Relaxed crystal structures

BiSbTe3 (P21/m), relaxed in r2SCAN+rVV10:
{"group": "P2_1/m", "cell": {"a": 7.525, "b": 4.348, "c": 10.747, "beta": 103.38}, "sites": [["Bi", "2e", 0.6425, 0.25, 0.1845], ["Sb", "2e", 0.8458, 0.25, 0.7977], ["Te", "2e", 0.2448, 0.25, 0.0035], ["Te", "2e", 0.0412, 0.25, 0.3579], ["Te", "2e", 0.4698, 0.25, 0.6444]]}

BiSbPo2Te (P21/m), relaxed in r2SCAN+rVV10:
{"group": "P2_1/m", "cell": {"a": 7.652, "b": 4.418, "c": 10.706, "beta": 103.7}, "sites": [["Bi", "2e", 0.6433, 0.25, 0.1834], ["Sb", "2e", 0.8483, 0.25, 0.8032], ["Te", "2e", 0.2446, 0.25, 0.0031], ["Po", "2e", 0.0418, 0.25, 0.3629], ["Po", "2e", 0.4668, 0.25, 0.6386]]}

Bi2Sb4Te3 (P-3m1), relaxed in r2SCAN+rVV10:
{"group": "P-3m1", "cell": {"a": 4.363, "c": 18.077}, "sites": [["Te", "1a", 0, 0, 0], ["Bi", "2d", "1/3", "2/3", 0.1136], ["Te", "2d", "1/3", "2/3", 0.7902], ["Sb", "2c", 0, 0, 0.3534], ["Sb", "2d", "1/3", "2/3", 0.4363]]}

Bi2Sb2Po2Te (R-3m), relaxed in r2SCAN:
{"group": "R-3m", "cell": {"a": 4.442, "c": 43.573}, "sites": [["Te", "3a", 0, 0, 0], ["Bi", "6c", 0, 0, 0.2868], ["Po", "6c", 0, 0, 0.4215], ["Sb", "6c", 0, 0, 0.1496]]}

Bi2Sb2PoTe2 (R-3m), relaxed in r2SCAN+rVV10:
{"group": "R-3m", "cell": {"a": 4.411, "c": 42.235}, "sites": [["Po", "3a", 0, 0, 0], ["Bi", "6c", 0, 0, 0.2832], ["Te", "6c", 0, 0, 0.4243], ["Sb", "6c", 0, 0, 0.149]]}

Sb2Po2Te (C2/m), relaxed in r2SCAN+rVV10:
{"group": "C2/m", "cell": {"a": 15.234, "b": 4.356, "c": 10.471, "beta": 96.54}, "sites": [["Sb", "4i", 0.6162, 0, 0.4566], ["Sb", "4i", 0.1961, 0, 0.1404], ["Po", "4i", 0.0246, 0, 0.288], ["Te", "4i", 0.7772, 0, 0.3414], ["Po", "4i", 0.3819, 0, 0.0453]]}
